Relaxed structures from a DFT study of Ge on C's site at the stacking fault (4,1) on (0001) in SiC (P63mc); 4H polytype

They can include metastable forms, forms that only their symmetry keeps from distorting, and reference structures, such as a clean host or a free molecule. Many lattices were held, and may come from another functional. Learned potentials proposed many of the starting structures, and made any amorphous part.

A periodic cell with the fault and a point defect at one site (107 C, 1 Ge and 108 Si atoms), relaxed in r2SCAN:
216
Lattice="9.2277 -5.3276 0 0 10.6552 0 0 0 22.6585" pbc="T T T"
Si 7.647 -2.658 0.004
Si 0.002 0.001 0.014
Si 6.15 0.001 0.014
Si 9.201 0.032 0.003
Si 7.731 2.67 0.003
Si 3.076 5.325 0.014
Si 6.178 5.36 0.003
Si 1.522 7.951 0.003
Si 4.629 7.952 0.003
Si 3.076 -0.255 0.095
Si 1.318 2.79 0.095
Si 4.832 2.79 0.094
C 7.679 -2.66 1.904
C 0.007 0.004 1.911
C 6.145 0.004 1.911
C 9.219 0.007 1.903
C 7.7 2.667 1.903
C 3.076 5.32 1.911
C 6.16 5.335 1.903
C 1.536 7.981 1.903
C 4.616 7.981 1.903
C 3.076 -0.049 1.962
C 1.495 2.688 1.962
C 4.656 2.688 1.962
Si 6.152 -3.552 2.535
Si 7.685 -0.886 2.53
Si 3.076 1.776 2.505
Si 7.694 4.442 2.53
Si 0 7.103 2.535
Si 3.076 7.099 2.53
Si 9.208 -3.55 2.554
Si 4.622 -0.906 2.554
Si 6.171 1.777 2.554
Si 1.527 4.456 2.554
Si 4.625 4.456 2.554
Si 1.529 9.749 2.554
C 6.152 -3.552 4.421
C 9.218 -3.555 4.432
C 4.622 -0.894 4.432
C 7.691 -0.888 4.418
C 3.076 1.776 4.404
C 6.161 1.772 4.432
C 1.536 4.45 4.432
C 4.615 4.45 4.432
C 7.689 4.439 4.418
C 0 7.104 4.421
C 3.076 7.105 4.418
C 1.53 9.761 4.432
Si 1.537 0.888 5.046
Si 4.614 0.888 5.046
Si 3.076 3.552 5.045
Si 3.076 -1.777 5.052
Si 6.157 -1.778 5.055
Si 9.227 -1.775 5.052
Si 7.694 0.885 5.055
Si 9.222 3.55 5.055
Si 6.153 3.553 5.052
Si 1.539 6.222 5.055
Si 4.613 6.222 5.055
Si 7.685 6.212 5.055
C 3.076 -1.775 6.941
C 6.155 -1.776 6.943
C 1.539 0.889 6.937
C 4.613 0.889 6.937
C 7.692 0.886 6.943
C 0 3.552 6.941
C 3.076 3.551 6.937
C 6.152 3.552 6.941
C 9.225 3.551 6.943
C 1.539 6.219 6.943
C 4.613 6.219 6.943
C 7.687 6.214 6.943
Si 6.152 -3.551 7.565
Si 1.537 -0.887 7.56
Si 4.615 -0.887 7.56
Si 7.691 -0.888 7.565
Si 0 1.775 7.56
Si 3.076 1.777 7.56
Si 6.152 1.776 7.56
Si 1.539 4.441 7.56
Si 4.613 4.441 7.56
Si 7.688 4.439 7.565
Si 0 7.104 7.565
Si 3.076 7.106 7.565
C 6.152 -3.551 9.447
C 1.538 -0.887 9.444
C 4.614 -0.887 9.444
C 7.69 -0.888 9.448
C 0 1.776 9.445
C 3.076 1.776 9.444
C 6.152 1.776 9.445
C 1.538 4.44 9.444
C 4.613 4.44 9.444
C 7.689 4.44 9.448
C 0 7.104 9.447
C 3.076 7.105 9.448
Si 4.614 -2.663 10.069
Si 7.69 -2.664 10.069
Si 0 0 10.069
Si 3.076 0.001 10.068
Si 6.152 0.001 10.069
Si 1.538 2.664 10.068
Si 4.614 2.664 10.068
Si 7.69 2.664 10.069
Si 0.001 5.328 10.069
Si 3.076 5.328 10.069
Si 6.151 5.328 10.069
Si 1.537 7.993 10.069
C 4.615 -2.663 11.953
C 7.69 -2.664 11.953
C -0.001 0 11.954
C 3.076 0 11.953
C 6.152 0 11.954
C 1.538 2.664 11.953
C 4.614 2.664 11.953
C 7.689 2.663 11.953
C 0.001 5.328 11.953
C 3.076 5.329 11.954
C 6.151 5.328 11.953
C 1.537 7.992 11.953
Si 3.076 -1.777 12.574
Si 6.153 -1.776 12.576
Si 9.227 -1.775 12.574
Si 1.538 0.888 12.576
Si 4.614 0.888 12.576
Si 7.691 0.887 12.576
Si 3.076 3.552 12.576
Si 6.153 3.553 12.574
Si 9.226 3.551 12.576
Si 1.538 6.218 12.576
Si 4.614 6.218 12.576
Si 7.688 6.215 12.576
C 6.154 -1.777 14.46
C 9.225 -1.774 14.456
C 1.536 0.887 14.461
C 4.615 0.887 14.461
C 7.692 0.887 14.46
C 3.076 3.554 14.461
C 6.154 3.553 14.456
C 9.225 3.55 14.46
C 1.538 6.218 14.46
C 4.614 6.218 14.46
C 7.687 6.214 14.46
C 3.076 8.876 14.456
Si 6.152 -3.552 15.093
Si 9.222 -3.549 15.083
Si 4.614 -0.894 15.083
Si 7.689 -0.888 15.092
Si 3.076 1.776 15.086
Si 6.158 1.779 15.083
Si 1.532 4.443 15.083
Si 4.619 4.443 15.083
Si 7.69 4.44 15.092
Si 0 7.103 15.093
Si 3.076 7.103 15.092
Si 1.538 9.761 15.083
C 6.152 -3.552 16.985
C 9.215 -3.547 16.967
C 4.615 -0.902 16.967
C 7.689 -0.888 16.985
C 3.076 1.775 16.98
C 6.164 1.781 16.967
C 1.527 4.447 16.967
C 4.624 4.447 16.967
C 7.69 4.44 16.985
C 0 7.103 16.985
C 3.076 7.102 16.985
C 1.536 9.754 16.967
Si 6.153 -1.779 17.615
Si 1.511 0.872 17.569
Si 4.64 0.872 17.569
Si 7.692 0.887 17.614
Si 9.226 3.549 17.615
Si -0.001 3.552 17.611
Si 3.076 3.582 17.569
Si 6.152 3.552 17.612
Si 1.537 6.218 17.615
Si 4.615 6.218 17.614
Si 7.687 6.215 17.614
Si 3.076 8.878 17.611
C 1.498 0.864 19.441
C 4.654 0.864 19.441
C 3.076 3.598 19.441
C 6.154 -1.779 19.509
C 9.226 -1.776 19.51
C 7.692 0.887 19.508
C 9.225 3.549 19.509
C 6.153 3.552 19.51
C 1.537 6.218 19.508
C 4.615 6.218 19.508
C 7.686 6.214 19.508
C 3.076 8.878 19.51
Si 3.076 1.775 19.845
Si 6.152 -3.552 20.136
Si 9.221 -3.55 20.134
Si 4.615 -0.895 20.134
Si 7.687 -0.887 20.14
Si 6.158 1.777 20.134
Si 1.533 4.443 20.134
Si 4.618 4.443 20.134
Si 7.692 4.441 20.14
Si 0 7.103 20.136
Si 3.076 7.1 20.14
Si 1.536 9.761 20.134
C 6.151 -3.552 22.022
C 9.151 -3.55 22.031
C 4.65 -0.956 22.03
C 7.682 -0.884 22.032
Ge 3.075 1.775 22.007
C 6.228 1.778 22.031
C 7.697 4.444 22.032
C 1.498 4.504 22.031
C 4.654 4.504 22.031
C -0.001 7.103 22.022
C 3.076 7.094 22.032
C 1.501 9.7 22.03

A periodic cell with the fault and a point defect at one site (107 C, 1 Ge and 108 Si atoms), relaxed in r2SCAN:
216
Lattice="9.2277 -5.3276 0 0 10.6552 0 0 0 22.6585" pbc="T T T"
Si 4.62 -2.667 -0.001
Si 4.608 2.66 -0.001
Si 0 5.334 -0.001
C 4.625 -2.671 1.896
C 7.66 -2.594 1.895
Ge 0 0 1.893
C 3.152 -0.01 1.895
C 6.152 0 1.891
C 7.644 2.602 1.895
C 1.568 2.734 1.895
C 4.603 2.657 1.896
C 0 5.34 1.896
C 3.076 5.327 1.891
C 6.076 5.318 1.895
C 1.584 7.93 1.895
Si 6.158 -3.556 2.521
Si 4.656 -0.9 2.523
Si 7.679 -0.845 2.523
Si 6.12 1.745 2.523
Si 3.07 1.772 2.521
Si 4.572 4.427 2.523
Si 1.549 4.482 2.523
Si 0 7.11 2.521
Si 3.108 7.073 2.523
Si 1.76 -1.016 2.62
Si 0 2.032 2.62
Si 7.468 4.311 2.62
C 6.156 -3.554 4.412
C 4.624 -0.896 4.418
C 7.692 -0.876 4.418
C 3.072 1.773 4.412
C 6.14 1.771 4.418
C 4.604 4.431 4.418
C 1.536 4.452 4.418
C 0 7.108 4.412
C 3.088 7.099 4.418
C 1.58 -0.912 4.481
C 0 1.824 4.482
C 7.648 4.415 4.481
Si 6.162 -1.776 5.049
Si 4.61 0.879 5.049
Si 7.685 0.895 5.049
Si 3.067 3.552 5.049
Si 1.543 6.223 5.049
Si 4.618 6.207 5.049
Si 7.686 -4.438 5.054
Si 3.105 -1.793 5.088
Si 1.542 0.89 5.054
Si 6.123 3.534 5.088
Si 0 3.585 5.088
Si 0 8.874 5.054
C 7.691 -4.44 6.945
C 6.159 -1.777 6.942
C 1.538 0.888 6.945
C 4.611 0.883 6.942
C 7.688 0.893 6.942
C 3.07 3.551 6.942
C 1.541 6.221 6.942
C 4.618 6.21 6.942
C 0.001 8.879 6.945
C 3.092 -1.785 6.967
C 6.136 3.542 6.967
C 0.001 3.57 6.967
Si 6.154 -3.553 7.566
Si 1.542 -0.89 7.566
Si 4.622 -0.891 7.574
Si 7.689 -0.88 7.574
Si 0.001 1.78 7.566
Si 3.074 1.775 7.566
Si 6.146 1.77 7.574
Si 1.54 4.447 7.574
Si 4.607 4.437 7.574
Si 7.687 4.437 7.566
Si 0.001 7.106 7.566
Si 3.082 7.098 7.574
C 6.153 -3.552 9.451
C 1.539 -0.888 9.451
C 4.618 -0.887 9.456
C 7.688 -0.885 9.457
C 0.001 1.777 9.451
C 3.076 1.776 9.451
C 6.151 1.773 9.456
C 1.541 4.442 9.457
C 4.611 4.44 9.457
C 7.69 4.439 9.451
C 0.001 7.104 9.451
C 3.078 7.1 9.456
Si 4.616 -2.664 10.077
Si 7.69 -2.663 10.075
Si 0.001 0 10.074
Si 3.077 0 10.075
Si 6.152 0 10.083
Si 1.539 2.664 10.075
Si 4.613 2.663 10.077
Si 7.69 2.663 10.075
Si 0.001 5.329 10.077
Si 3.077 5.328 10.083
Si 6.152 5.327 10.075
Si 1.539 7.991 10.075
C 4.615 -2.664 11.961
C 7.691 -2.664 11.96
C 0.001 0 11.959
C 3.077 0 11.96
C 6.153 0 11.965
C 1.538 2.664 11.96
C 4.614 2.664 11.961
C 7.69 2.664 11.96
C 0.001 5.329 11.961
C 3.077 5.328 11.965
C 6.153 5.328 11.96
C 1.539 7.992 11.96
Si 7.69 -4.439 12.583
Si 3.077 -1.776 12.583
Si 6.153 -1.776 12.584
Si 1.539 0.888 12.583
Si 4.614 0.888 12.584
Si 7.691 0.889 12.584
Si 0.001 3.553 12.583
Si 3.076 3.552 12.584
Si 6.152 3.552 12.583
Si 1.538 6.216 12.584
Si 4.615 6.216 12.584
Si 0.001 8.88 12.583
C 7.69 -4.439 14.467
C 3.077 -1.776 14.468
C 6.153 -1.776 14.467
C 1.539 0.888 14.467
C 4.614 0.888 14.467
C 7.69 0.889 14.467
C 0.001 3.553 14.468
C 3.076 3.552 14.467
C 6.151 3.551 14.468
C 1.538 6.217 14.467
C 4.615 6.216 14.467
C 0 8.879 14.467
Si 6.152 -3.551 15.096
Si 1.539 -0.888 15.094
Si 4.616 -0.887 15.095
Si 7.689 -0.886 15.095
Si 0.001 1.777 15.094
Si 3.077 1.777 15.095
Si 6.152 1.774 15.095
Si 1.54 4.441 15.095
Si 4.613 4.44 15.095
Si 7.689 4.439 15.094
Si 0 7.103 15.096
Si 3.077 7.102 15.095
C 6.15 -3.551 16.984
C 1.541 -0.889 16.983
C 4.618 -0.887 16.983
C 7.687 -0.885 16.983
C 0 1.779 16.983
C 3.078 1.777 16.984
C 6.15 1.772 16.983
C 1.541 4.443 16.983
C 4.61 4.44 16.983
C 7.687 4.438 16.983
C 0 7.102 16.984
C 3.078 7.1 16.983
Si 7.688 -4.438 17.606
Si 3.085 -1.781 17.602
Si 6.154 -1.776 17.615
Si 1.54 0.889 17.606
Si 4.613 0.886 17.615
Si 7.689 0.89 17.615
Si 6.143 3.547 17.602
Si 0 3.562 17.602
Si 3.074 3.552 17.615
Si 1.539 6.218 17.615
Si 4.615 6.214 17.615
Si 0 8.877 17.606
C 7.688 -4.439 19.493
C 3.094 -1.787 19.483
C 6.157 -1.777 19.509
C 1.539 0.889 19.493
C 4.61 0.884 19.509
C 7.688 0.893 19.509
C 6.133 3.541 19.483
C 0 3.573 19.483
C 3.071 3.551 19.509
C 1.539 6.221 19.509
C 4.617 6.212 19.509
C 0 8.878 19.493
Si 6.156 -3.554 20.134
Si 1.562 -0.902 20.085
Si 4.618 -0.893 20.13
Si 7.692 -0.882 20.13
Si 0 1.804 20.085
Si 3.072 1.773 20.134
Si 6.146 1.774 20.13
Si 1.536 4.446 20.13
Si 4.61 4.435 20.13
Si 7.666 4.426 20.085
Si 0 7.108 20.134
Si 3.082 7.102 20.13
C 1.576 -0.91 21.948
C 0 1.82 21.948
C 7.652 4.417 21.948
C 6.159 -3.556 22.029
C 4.62 -0.894 22.018
C 7.692 -0.88 22.018
C 3.069 1.772 22.029
C 6.144 1.774 22.018
C 1.536 4.448 22.018
C 4.608 4.433 22.018
C 0 7.111 22.029
C 3.084 7.101 22.018
Si 0 0 22.377
Si 7.696 -2.654 22.65
Si 3.082 -0.01 22.65
Si 1.532 2.674 22.65
Si 7.678 2.664 22.65
Si 6.146 5.317 22.65
Si 1.549 7.991 22.65
Si 6.152 0 22.653
Si 3.076 5.327 22.653
